Relaxed structures: amorphous SiO2/HfO2 with an oxide layer of 50% Nb and 50% Pa

Each slab has the added oxide between SiO2 below and HfO2 above. Learned potentials melted, quenched and relaxed it. DFT then relaxed only its middle, for up to 12 steps.

A slab (Hf24Nb4O116Pa4Si24), relaxed in r2SCAN:
172
Lattice="10.5 0 0 0 10.5 0 0 0 30" pbc="T T F"
O 3.696 0.195 5.417
O 1.957 2.213 5.455
O 0.95 10.071 5.504
O 6.264 9.827 5.617
O 7.103 7.134 5.79
O 8.821 9.131 5.8
Si 2.177 0.62 5.877
O 6.562 4.452 5.885
O 9.173 5.46 5.881
O 1.336 4.87 5.971
O 0.394 7.495 6.132
O 3.919 3.954 6.229
Si 7.304 8.705 6.245
Si 5.102 0.3 6.273
Si 2.313 3.588 6.321
Si 7.601 5.665 6.327
Si 10.387 9.056 6.288
O 5.554 1.892 6.393
Si 0.138 5.901 6.481
Si 5.445 3.518 6.687
O 2.238 0.575 7.485
O 10.259 9.547 7.83
O 4.855 10.169 7.758
O 2.057 3.175 7.868
O 7.612 5.646 7.95
O 6.982 8.707 7.858
O 0.058 5.784 8.096
O 5.776 3.847 8.277
Si 1.889 1.726 8.553
Si 5.565 8.991 8.623
O 4.657 7.613 8.663
O 0.335 1.472 8.949
Si 6.919 4.729 9.081
Si 10.296 10.442 9.159
O 8.668 0.209 9.294
O 2.119 7.062 9.425
O 3.633 5.017 9.507
Si 0.739 6.157 9.527
Si 3.694 6.681 9.649
O 2.644 2.345 9.96
O 7.633 3.602 10.028
O 6.087 9.655 10.01
O 6.455 5.912 10.07
O 1.142 4.717 10.184
Si 2.604 4.005 10.331
O 3.116 10.037 10.324
O 10.164 7.013 10.396
Si 7.581 10.214 10.386
O 0.265 9.597 10.464
O 8.296 8.921 11.082
O 7.298 1.097 11.204
O 4.327 6.87 11.16
Si 9.834 8.41 11.171
O 9.581 2.522 11.282
Si 7.961 2.595 11.265
Si 5.703 6.025 11.484
Pa 2.908 0.336 11.936
O 2.948 4.07 11.93
O 5.451 4.494 11.919
O 1.283 1.551 12.318
O 4.376 2.002 12.562
Si 0.008 2.481 12.608
O 6.643 6.722 12.579
Si 4.333 3.608 12.677
O 10.106 8.248 12.734
O 7.516 3.079 12.778
O 0.407 3.997 13.104
O 1.955 9.239 13.145
O 9.631 1.825 13.81
O 5.552 8.637 13.863
Si 0.646 8.678 13.904
Si 6.33 7.198 14.091
O 3.888 0.147 14.292
O 4.502 3.847 14.308
Nb 7.967 2.467 14.544
O 2.205 2.603 14.779
Nb 1.287 4.197 14.805
O 5.251 6.27 14.828
O 0.846 7.391 14.887
Si 4.598 9.343 14.924
O 10.433 9.822 14.876
O 6.351 1.593 15.125
O 7.594 7.291 15.055
Hf 4.133 2.022 15.214
O 7.875 3.968 15.543
O 2.583 5.396 15.546
O 3.561 8.462 15.83
O 0.007 3.955 16.06
O 8.806 1.425 16.217
O 5.395 9.939 16.226
Hf 4.826 5.125 16.345
O 8.099 9.478 16.413
Nb 9.972 10.042 16.689
O 4.773 3.162 16.82
Pa 1.9 7.214 16.762
O 2.953 1.259 16.862
Hf 7.015 0.657 16.95
Hf 7.861 7.397 17.031
O 1.378 9.258 16.966
O 9.092 5.924 17.297
Hf 8.814 3.972 17.443
O 6.428 5.782 17.501
Hf 3.655 9.997 17.521
O 3.604 5.833 17.797
O 9.645 8.442 17.948
O 7.008 2.591 17.976
O 0.169 0.686 18.064
O 5.405 0.461 18.349
O 10.484 3.22 18.492
O 0.982 6.492 18.483
Hf 1.798 1.946 18.592
O 3.273 8.326 18.645
O 8.074 0.239 18.708
O 6.879 7.904 18.844
Nb 5.3 2.626 18.942
O 3.316 3.2 19.015
O 2.834 0.31 19.252
O 8.405 4.473 19.454
O 5.548 4.317 19.637
Hf 6.811 5.98 19.731
Hf 10.288 7.653 19.749
Pa 3.125 5.41 19.874
Hf 9.816 0.367 19.986
O 0.763 9.39 20.105
Pa 6.654 9.816 20.102
Hf 10.024 3.649 20.386
O 1.425 4.488 20.415
Hf 2.819 9.121 20.406
O 5.316 1.713 20.548
O 0.958 1.8 20.463
O 4.926 6.574 20.538
O 8.596 6.78 20.553
O 8.767 1.972 20.656
O 1.742 7.208 20.674
O 4.851 9.267 20.721
O 8.655 9.356 20.669
O 3.224 0.304 22.228
O 6.729 0.304 22.228
O 10.227 0.303 22.229
O 3.231 5.554 22.228
O 6.733 5.554 22.225
O 10.229 5.553 22.227
O 3.232 2.831 22.428
O 6.734 2.832 22.425
O 10.232 2.832 22.426
O 3.231 8.083 22.422
O 6.73 8.082 22.42
O 10.232 8.081 22.422
Hf 1.48 1.719 22.714
Hf 4.984 1.721 22.712
Hf 8.482 1.719 22.714
Hf 1.481 6.97 22.709
Hf 4.98 6.97 22.708
Hf 8.481 6.97 22.707
Hf 3.232 4.305 23.814
Hf 6.734 4.309 23.812
Hf 10.232 4.305 23.814
Hf 3.23 9.557 23.813
Hf 6.729 9.554 23.811
Hf 10.229 9.556 23.812
O 1.478 0.351 24.186
O 4.978 0.352 24.184
O 8.479 0.352 24.189
O 1.481 3.159 24.242
O 4.985 3.162 24.239
O 8.482 3.162 24.239
O 1.482 5.601 24.183
O 4.984 5.602 24.182
O 8.481 5.605 24.185
O 1.48 8.41 24.235
O 4.981 8.41 24.235
O 8.478 8.411 24.232

A slab (Hf24Nb4O116Pa4Si24), relaxed in r2SCAN:
172
Lattice="10.5 0 0 0 10.5 0 0 0 30" pbc="T T F"
O 6.327 1.685 5.446
O 8.274 3.358 5.365
O 5.627 4.313 5.68
O 10.084 5.055 5.774
O 4.597 10.316 5.806
O 1.891 0.118 5.905
Si 6.782 3.162 5.937
O 0.167 2.249 6.079
Si 9.652 3.538 6.221
O 1.067 7.062 6.227
O 9.02 7.674 6.246
O 9.786 10.264 6.206
O 7.184 9.766 6.308
Si 5.993 0.391 6.374
O 3.271 8.268 6.446
O 3.303 5.57 6.521
Si 3.222 9.884 6.526
Si 0.534 0.724 6.608
Si 10.114 6.482 6.584
Si 8.67 9.215 6.737
Si 4.653 4.762 6.946
Si 2.508 6.942 6.938
O 6.888 3.154 7.565
O 4.352 3.371 7.782
O 9.363 3.619 7.804
O 5.704 0.952 7.898
O 5.41 5.811 7.912
O 3.261 10.345 8.078
O 0.81 0.624 8.238
O 9.987 6.098 8.176
Si 5.638 2.513 8.371
O 8.748 9.251 8.358
O 2.224 7.022 8.531
Si 9.175 4.836 8.843
O 6.569 7.898 8.856
Si 2.168 0.381 9.128
O 7.698 5.417 9.107
Si 6.348 6.304 9.112
Si 7.652 8.944 9.523
O 2.528 1.858 9.719
O 5.773 2.306 9.947
O 2.255 4.654 9.953
Si 2.292 6.293 9.989
O 6.92 10.321 10.024
O 1.721 9.759 10.186
O 9.789 4.445 10.263
Si 5.941 0.879 10.718
Si 2.421 3.172 10.706
O 6 6.109 10.687
O 3.637 6.726 10.741
O 1.193 7.143 10.845
O 8.389 8.338 10.829
O 4.519 0.204 11.163
Si 1.422 8.681 11.361
O 8.969 2.246 11.464
Si 9.997 3.507 11.541
O 1.029 3.01 11.555
O 3.722 3.084 11.644
Si 4.925 6.761 11.691
O 5.255 8.328 12.057
O 6.511 1.482 12.168
O 0.082 9.002 12.179
O 2.732 8.882 12.295
Si 8.975 8.874 12.258
Si 4.202 9.529 12.358
O 8.456 10.381 12.487
Si 8.128 1.421 12.562
O 9.6 4.288 12.909
O 4.813 5.927 13.064
Hf 4.317 1.964 13.216
O 8.442 8.034 13.517
O 4.368 10.487 13.64
O 2.651 2.513 13.99
O 8.378 1.999 14.055
Si 4.408 6.167 14.642
O 5.405 2.66 14.711
Nb 9.109 4.226 14.757
O 3.018 5.396 14.933
O 1.651 9.525 14.881
O 4.595 7.734 14.956
O 8.616 5.903 15.104
O 9.271 9.991 15.413
Hf 2.219 3.624 15.467
O 0.236 4.062 15.543
O 5.51 5.295 15.561
Pa 8.237 8.086 15.666
O 6.748 9.882 15.806
Hf 8.026 1.095 15.912
O 7.733 3.48 15.929
Nb 5.801 3.615 16.312
O 1.792 1.755 16.369
Pa 0.815 10.138 16.367
Hf 4.931 8.99 16.512
O 3.776 3.38 16.828
O 10.013 7.882 16.804
O 9.723 1.502 16.857
O 6.539 7.541 16.892
O 6.45 1.719 17.11
O 3.578 10.495 17.071
O 3.376 7.793 17.288
Pa 2.995 1.704 18.139
O 5.845 3.823 18.299
O 1.053 0.512 18.474
O 1.38 6.009 18.548
O 8.342 6.066 18.627
O 5.393 9.108 18.582
O 8.241 0.731 18.704
O 1.237 3.165 18.658
O 1.28 8.528 18.723
O 8.381 8.586 18.714
O 8.396 3.224 18.791
Hf 10.045 1.954 18.916
O 4.766 6.427 18.881
Nb 2.852 7.227 18.926
Hf 10.041 7.247 18.853
Hf 6.668 7.343 18.964
Nb 6.789 1.966 19.055
O 4.923 1.437 19.177
Pa 4.838 4.666 20.144
O 2.98 0.426 20.169
Hf 1.319 4.534 20.173
Hf 8.411 4.683 20.199
Hf 1.279 9.857 20.24
Hf 4.879 10.071 20.247
Hf 8.354 9.849 20.267
O 10.148 5.75 20.36
O 2.966 5.783 20.443
O 10.08 0.532 20.454
O 6.654 5.795 20.47
O 3.178 8.434 20.532
O 6.682 0.579 20.561
O 3.153 3.283 20.558
O 6.644 3.215 20.678
O 10.12 3.231 20.677
O 10.079 8.439 20.655
O 6.63 8.502 20.712
O 1.37 4.344 22.34
O 4.872 4.348 22.341
O 8.363 4.349 22.342
O 1.37 9.593 22.335
O 4.871 9.597 22.337
O 8.362 9.597 22.337
O 1.374 1.818 22.531
O 4.875 1.82 22.537
O 8.373 1.821 22.534
O 1.373 7.067 22.533
O 4.873 7.069 22.537
O 8.372 7.07 22.535
Hf 3.124 2.933 22.822
Hf 6.623 2.938 22.825
Hf 10.124 2.933 22.823
Hf 3.125 8.182 22.82
Hf 6.622 8.187 22.823
Hf 10.123 8.181 22.819
Hf 1.373 0.346 23.918
Hf 4.874 0.347 23.922
Hf 8.372 0.348 23.921
Hf 1.373 5.596 23.923
Hf 4.874 5.597 23.926
Hf 8.372 5.598 23.926
O 3.123 1.492 24.348
O 6.624 1.495 24.349
O 10.125 1.493 24.347
O 3.123 4.302 24.296
O 6.621 4.304 24.304
O 10.122 4.303 24.294
O 3.122 6.744 24.35
O 10.124 6.744 24.348
O 3.122 9.551 24.291
O 6.621 9.553 24.298
O 10.121 9.552 24.288
O 6.624 6.746 24.351

A slab (Hf24Nb4O116Pa4Si24), relaxed in r2SCAN:
172
Lattice="10.5 0 0 0 10.5 0 0 0 30" pbc="T T F"
O 0.204 5.222 5.249
O 10.432 10.447 5.151
O 2.629 0.649 5.252
O 7.85 9.579 5.274
O 0.784 2.546 5.429
O 2.8 4.302 5.368
O 8.093 5.905 5.44
O 5.471 4.987 5.48
O 6.049 7.687 5.633
O 9.876 7.841 5.602
O 5.212 10.276 5.648
Si 1.084 0.961 5.732
Si 1.238 4.073 5.83
Si 9.383 9.387 5.844
Si 6.55 6.152 5.947
Si 9.622 6.257 5.949
O 4.524 2.376 5.964
Si 6.425 9.243 6.032
Si 4.026 0.804 6.12
Si 4.257 4.004 6.064
O 1.032 0.646 7.32
O 1.184 4.244 7.442
O 9.28 9.691 7.449
O 6.723 6.075 7.541
O 4.113 4.438 7.621
O 9.85 6.064 7.568
O 6.734 9.429 7.634
O 3.598 0.367 7.653
O 8.018 3.809 8.093
Si 2.177 0.593 8.442
Si 8.024 10.09 8.397
O 7.815 1.216 8.488
Si 0.467 5.274 8.462
O 5.628 2.714 8.767
Si 7.234 2.615 8.929
O 2.024 2.026 9.15
Si 4.698 4.031 9.053
Si 6.551 6.324 9.118
O 1.486 6.251 9.212
Si 8.524 4.481 9.509
O 1.971 9.885 9.484
O 10.151 4.452 9.657
O 5.634 5.141 9.702
O 5.894 7.68 9.662
O 8.01 5.984 9.778
O 8.169 9.478 9.882
O 3.509 3.887 10.123
O 7.865 3.229 10.377
Si 2.801 2.49 10.481
O 3.58 6.906 10.648
O 3.978 1.413 10.698
Si 1.994 6.622 10.727
Si 4.854 7.867 10.909
Si 1.392 9.61 10.981
O 10.379 10.147 11.029
O 4.503 9.409 11.122
O 1.328 8.007 11.222
Si 8.901 9.592 11.341
O 1.66 2.65 11.618
O 1.523 5.42 11.71
O 8.957 8.145 12.099
O 2.219 10.392 12.116
O 8.203 0.209 12.259
Nb 4.138 0.404 12.306
Pa 0.163 3.875 12.329
O 5.56 7.407 12.279
O 9.368 5.488 12.409
O 4.198 2.359 13.043
O 5.789 0.191 13.127
O 5.611 4.912 13.061
Si 9.01 6.906 13.146
Si 5.981 6.447 13.475
Si 5.13 3.471 13.747
O 9.577 2.439 13.768
O 7.54 6.668 13.759
O 3.56 9.715 14.091
Pa 7.571 0.891 14.17
O 6.501 2.693 14.178
O 0.926 4.205 14.29
O 10.069 7.083 14.393
O 1.482 1.144 14.654
O 9.08 9.904 14.729
O 5.251 7.022 14.888
O 4.34 4.14 15.02
Si 2.25 10.263 14.964
O 1.206 9.105 15.303
Pa 0.121 2.377 15.708
Hf 4.811 9.096 15.668
O 6.358 10.152 15.652
Pa 0.968 5.654 15.913
Nb 9.807 8.661 15.883
O 6.775 4.702 16.242
O 3.247 0.081 16.251
O 9.729 4.144 16.347
Nb 5.045 5.356 16.287
O 8.597 1.635 16.377
O 8.335 7.616 16.401
O 3.077 6.459 16.507
O 1.992 3.74 16.56
O 0.428 7.247 17.013
O 9.678 9.71 17.515
O 4.336 8.847 17.633
Hf 7.772 3.626 17.675
O 4.457 4.34 17.688
O 1.045 1.584 17.823
O 6.533 1.928 17.911
O 5.785 6.523 17.887
O 0.925 5.135 18.149
Hf 2.822 0.354 18.234
Hf 7.689 7.165 18.238
O 1.728 9.153 18.177
Hf 8.023 0.512 18.262
Hf 2.832 7.465 18.295
O 7.091 9.19 18.29
O 3.567 2.213 18.362
Nb 2.602 3.911 18.433
O 8.639 5.351 18.57
O 9.009 2.524 18.855
O 3.084 5.613 19.113
O 6.502 4.003 19.327
Hf 0.145 9.141 19.422
O 9.338 7.607 19.474
Hf 5.476 9.048 19.533
O 4.325 0.229 19.561
Hf 0.172 1.873 19.637
Hf 5.318 2.223 19.6
Hf 10.344 5.849 19.601
Hf 5.092 5.519 19.724
O 9.422 0.214 19.802
O 4.156 7.57 19.827
O 1.317 7.341 19.924
O 1.347 3.563 20.025
O 1.523 0.308 20.067
O 6.788 0.574 20.063
O 4.079 3.748 20.228
O 6.772 7.282 20.169
O 0.269 5.563 21.608
O 5.538 9.157 21.578
O 0.277 1.982 21.742
O 5.527 5.687 21.713
O 0.275 9.008 21.702
O 5.626 2.117 21.844
O 2.891 5.621 21.846
O 2.814 9.083 21.787
O 2.831 1.965 21.932
Hf 6.817 0.278 22.08
Hf 1.991 3.829 22.074
O 8.086 5.322 22.136
Hf 1.784 7.283 22.092
Hf 1.702 0.279 22.156
Hf 7.027 7.148 22.263
O 8.062 9.174 22.307
O 8.137 1.689 22.732
Hf 6.938 3.627 23.222
Hf 4.301 9.056 23.201
Hf 9.665 5.507 23.32
Hf 4.42 5.757 23.355
Hf 9.723 8.849 23.358
Hf 4.353 1.87 23.453
Hf 9.898 2.17 23.453
O 3.577 3.834 23.524
O 5.596 0.093 23.649
O 0.661 3.833 23.599
O 5.649 7.586 23.637
O 0.471 7.259 23.662
O 3.157 7.374 23.69
O 0.069 0.244 23.806
O 3.046 0.216 23.763
O 8.531 7.199 23.78
O 6.109 5.112 24.141
O 8.748 3.779 24.162
O 5.878 2.56 24.461

A slab (Hf24Nb4O116Pa4Si24), relaxed in r2SCAN:
172
Lattice="10.5 0 0 0 10.5 0 0 0 30" pbc="T T F"
O 8.019 7.15 5.244
O 6.321 9.27 5.349
O 5.318 6.712 5.495
O 4.869 4.063 5.636
O 8.17 0.663 5.699
Si 6.573 7.713 5.822
O 5.598 1.404 5.871
O 0.346 6.641 5.891
O 3.066 2.214 6.049
Si 6.651 0.181 6.136
O 2.818 5.676 6.142
Si 4.449 5.534 6.236
O 0.367 1.914 6.287
Si 9.285 6.987 6.282
Si 4.62 2.615 6.369
O 8.524 3.012 6.468
Si 9.27 1.555 6.564
O 1.88 10.378 6.614
Si 1.857 1.486 6.846
Si 1.638 6.504 6.893
O 9.398 8.479 6.935
O 8.886 5.684 7.165
O 2.342 7.92 7.213
O 6.735 7.722 7.442
Si 8.494 4.187 7.581
O 6.513 10.289 7.734
O 4.791 5.529 7.832
Si 1.972 9.331 7.848
O 9.37 0.597 7.887
O 4.869 2.918 7.97
Si 9.541 9.507 8.191
O 7.057 4.287 8.281
O 2.27 1.735 8.434
O 1.124 5.967 8.359
O 9.59 3.572 8.609
Si 5.484 4.293 8.626
Si 6.81 8.898 8.552
O 0.569 9.319 8.684
O 3.149 9.835 8.84
Si 0.259 4.762 9.226
O 8.338 9.059 9.189
Si 2.679 0.717 9.647
O 1.411 3.835 9.902
O 5.993 8.612 9.912
O 5.191 4.396 10.195
O 9.927 5.691 10.27
O 1.325 1.15 10.539
O 3.841 0.806 10.787
O 7.458 5.282 11.017
Si 1.371 2.704 11.088
Si 6.108 4.547 11.529
Si 8.847 5.97 11.456
O 8.524 7.561 11.65
Nb 7.007 8.747 11.562
O 0.145 3.219 11.978
O 7.193 10.481 11.983
O 2.641 2.612 12.126
O 6.43 3.054 12.081
Si 3.339 1.14 12.328
O 5.45 5.371 12.728
O 9.374 5.304 12.841
O 1.457 5.439 12.841
O 5.947 8.249 12.925
O 2.374 10.436 12.872
O 8.866 1.721 13.136
Si 0.214 4.416 13.063
O 4.532 1.162 13.412
O 1.294 8.033 13.441
Pa 6.802 1.671 13.561
O 10.336 10.072 13.566
O 3.509 6.85 13.783
Si 1.363 9.592 13.818
Si 1.919 6.605 13.882
Si 9.449 0.713 14.251
Pa 5.423 6.652 14.443
O 0.329 3.761 14.523
O 7.459 6.187 14.66
O 7.98 0.216 14.822
O 7.895 3.208 14.971
O 2.387 2.043 15.173
O 10.359 1.387 15.42
O 1.516 6.163 15.364
O 1.799 9.855 15.384
Si 0.931 2.642 15.536
O 5.707 1.289 15.595
O 5.721 4.714 15.643
Nb 3.881 0.76 15.686
Nb 7.732 4.743 15.873
O 4.412 9.464 16.01
O 4.398 6.619 16.444
O 9.269 9.374 16.508
O 9.181 5.756 16.705
O 7 8.104 16.711
O 0.834 3.408 16.985
Pa 7.085 10.18 16.982
Hf 0.611 9.865 17.082
Hf 0.885 5.752 17.2
O 3.676 3.738 17.322
O 3.638 1.178 17.422
Nb 5.004 4.933 17.504
O 0.332 7.708 17.478
O 7.005 4.315 17.7
Hf 8.829 7.662 17.662
O 7.328 1.53 17.841
O 0.063 0.984 18.009
Pa 3.958 8.174 17.997
O 2.528 6.293 18.298
O 2.205 9.416 18.375
O 5.519 9.681 18.505
O 5.399 6.499 18.706
O 8.301 9.433 18.74
O 0.028 4.992 18.888
Hf 0.449 2.692 18.965
Hf 3.594 2.436 19.099
Hf 6.892 2.765 19.274
O 5.178 3.939 19.274
O 2.157 3.824 19.559
O 8.873 7.1 19.637
O 1.924 1.41 19.677
O 5.355 1.531 19.836
O 8.882 3.175 19.758
O 4.181 8.259 20.108
Hf 1.921 5.83 20.298
Hf 9.044 5.182 20.376
O 1.467 7.761 20.374
Hf 1.834 9.671 20.564
Hf 5.442 9.977 20.588
Hf 5.511 6.598 20.716
Hf 8.606 9.099 20.711
O 6.703 8.212 20.839
O 10.444 10.145 20.984
O 7.324 0.154 21.116
O 7.108 5.381 21.056
O 3.606 0.037 21.201
O 3.711 5.761 21.165
O 0.201 5.453 21.299
O 1.89 4.087 22.833
O 5.385 4.088 22.836
O 8.895 4.091 22.836
O 1.885 9.338 22.828
O 5.395 9.339 22.829
O 8.89 9.34 22.828
O 1.894 1.366 23.017
O 5.388 1.367 23.022
O 8.891 1.366 23.022
O 1.891 6.612 23.026
O 5.39 6.614 23.024
O 8.888 6.615 23.024
Hf 0.142 0.247 23.309
Hf 3.64 0.249 23.307
Hf 7.14 0.249 23.31
Hf 0.139 5.496 23.319
Hf 3.64 5.495 23.319
Hf 7.139 5.499 23.316
Hf 1.892 2.831 24.415
Hf 5.389 2.832 24.417
Hf 8.893 2.832 24.415
Hf 1.89 8.082 24.413
Hf 5.391 8.083 24.413
Hf 8.89 8.086 24.413
O 0.144 1.682 24.835
O 3.64 1.679 24.842
O 7.14 1.685 24.838
O 0.145 4.124 24.793
O 3.636 4.122 24.792
O 7.14 4.125 24.787
O 0.138 6.934 24.841
O 3.642 6.932 24.844
O 7.138 6.935 24.842
O 0.139 9.376 24.784
O 3.638 9.373 24.775
O 7.142 9.378 24.785

A slab (Hf24Nb4O116Pa4Si24), relaxed in r2SCAN:
172
Lattice="10.5 0 0 0 10.5 0 0 0 30" pbc="T T F"
O 5.676 0.878 5.248
O 5.989 3.707 5.38
O 4.788 8.552 5.464
O 7.83 5.786 5.655
O 5.156 6.067 6.01
Si 5.959 2.256 6.13
O -0.001 6.681 6.103
O 2.629 6.923 6.142
Si 5.198 10.013 6.067
Si 6.423 5.077 6.156
Si 4.192 7.309 6.37
O 2.158 2.069 6.524
O 1.403 4.589 6.519
Si 8.938 6.659 6.51
O 8.448 8.192 6.503
O 8.978 0.225 6.738
O 3.774 10.405 6.736
O 7.445 2.252 6.753
Si 1.363 6.176 6.843
O 10.113 2.678 7.046
O 6.44 9.789 7.088
O 4.737 2.256 7.23
Si 1.163 3.161 7.206
Si 3.377 1.341 7.32
Si 8.029 9.513 7.296
Si 8.837 1.728 7.351
O 6.666 4.734 7.75
O 8.926 6.031 8.021
O 4.245 7.67 7.967
O 1.363 6.406 8.47
O 6.693 7.176 8.591
Si 7.486 5.762 8.704
O 2.813 1.052 8.817
O 1.645 3.34 8.761
O 8.263 9.516 8.906
O 8.643 1.626 8.958
Si 5.213 7.354 9.208
Si 8.227 0.329 9.826
Si 2.511 2.377 9.784
O 4.88 5.854 9.816
Si 1.047 6.822 10
O 3.662 3.441 10.219
O 5.22 8.57 10.239
O 6.68 0.408 10.296
O 7.84 5.635 10.291
O 0.1 8.12 10.419
O 2.509 7.217 10.603
Si 4.671 4.562 10.792
O 9.341 0.022 10.941
O 0.509 5.552 10.89
Si 5.586 9.939 10.973
O 4.235 0.353 11.086
O 6.079 3.768 11.115
O 1.994 1.597 11.152
O 8.222 8.184 11.35
Si 9.637 9 11.457
Si 7.896 6.613 11.611
Si 2.797 0.368 11.875
O 2.089 9.419 11.883
Si 2.436 7.834 12.105
O 4.228 5.184 12.239
O 6.411 6.645 12.243
Si 0.212 5.779 12.496
O 5.918 9.722 12.546
Si 6.212 3.102 12.589
O 9.114 6.148 12.591
O 6.966 1.629 12.837
O 3.894 7.688 12.786
O 4.728 2.509 12.945
Si 4.961 6.459 12.942
O 1.256 7.011 12.897
O 10.074 9.301 12.998
O 3.27 0.496 13.45
Nb 5.191 0.722 13.509
O 0.407 4.535 13.493
O 6.948 3.933 13.748
O 10.027 1.907 14.503
O 5.271 6.325 14.512
Hf 10.087 10.162 14.784
O 2.104 2.835 14.893
Pa 7.908 2.343 15
O 5.818 9.096 15.138
O 5.636 1.229 15.228
Nb 0.466 3.582 15.222
O 8.234 0.15 15.278
O 10.042 8.352 15.745
Nb 6.061 7.431 15.847
O 1.24 0.179 15.878
O 8.947 3.716 15.981
O 0.284 5.552 16.004
O 7.774 6.348 15.953
Nb 9.511 6.763 16.494
Pa 2.712 1.464 16.552
Hf 6.337 10.424 16.772
O 0.871 2.943 17.05
O 4.63 7.36 16.984
O 7.319 1.776 17.082
O 4.004 2.835 17.13
O 7.314 8.622 17.127
O 4.317 10.266 17.202
O 9.562 7.171 18.409
O 2.412 1.861 18.838
O 2.268 7.233 18.805
Pa 4.106 8.476 18.802
O 9.47 1.922 18.879
Pa 7.658 3.114 18.868
O 9.48 4.466 18.854
O 5.882 4.558 18.88
O 2.204 9.748 18.899
O 6.209 9.968 18.873
O 5.803 2.041 19.047
O 2.392 4.427 19.015
O 9.471 9.659 19.018
Hf 0.682 3.144 19.128
O 5.982 7.395 19.11
Hf 4.114 3.207 19.208
Hf 7.718 8.494 19.196
Hf 0.651 8.446 19.302
Hf 2.389 5.832 20.422
Hf 5.915 5.851 20.44
Hf 2.401 0.573 20.478
Hf 5.89 0.643 20.519
Hf 9.428 0.588 20.47
Hf 9.435 5.695 20.468
O 4.092 6.948 20.524
O 7.864 6.941 20.535
O 7.688 1.704 20.617
O 0.687 1.701 20.667
O 4.076 1.746 20.737
O 0.564 6.956 20.657
O 7.683 4.416 20.849
O 4.193 9.696 20.76
O 0.633 4.398 20.899
O 4.204 4.47 20.903
O 7.655 9.676 20.929
O 0.685 9.652 20.953
O 2.419 0.305 22.575
O 5.918 0.309 22.576
O 9.411 0.31 22.576
O 2.42 5.555 22.574
O 5.917 5.558 22.574
O 9.411 5.559 22.575
O 2.423 3.029 22.766
O 5.924 3.032 22.772
O 9.423 3.033 22.772
O 2.424 8.28 22.767
O 5.924 8.282 22.772
O 9.422 8.284 22.772
Hf 0.673 4.146 23.058
Hf 4.173 4.147 23.058
Hf 7.672 4.149 23.061
Hf 0.674 9.396 23.059
Hf 4.174 9.396 23.06
Hf 7.672 9.399 23.063
Hf 2.423 1.56 24.158
Hf 5.923 1.561 24.161
Hf 9.422 1.563 24.161
Hf 2.424 6.809 24.157
Hf 5.923 6.809 24.16
Hf 9.422 6.812 24.16
O 0.67 0.267 24.528
O 4.174 0.267 24.531
O 7.668 0.27 24.536
O 0.67 5.517 24.526
O 4.173 5.516 24.53
O 7.668 5.519 24.533
O 0.676 2.708 24.585
O 4.171 2.708 24.585
O 7.674 2.711 24.587
O 0.676 7.957 24.584
O 4.173 7.958 24.586
O 7.674 7.961 24.587
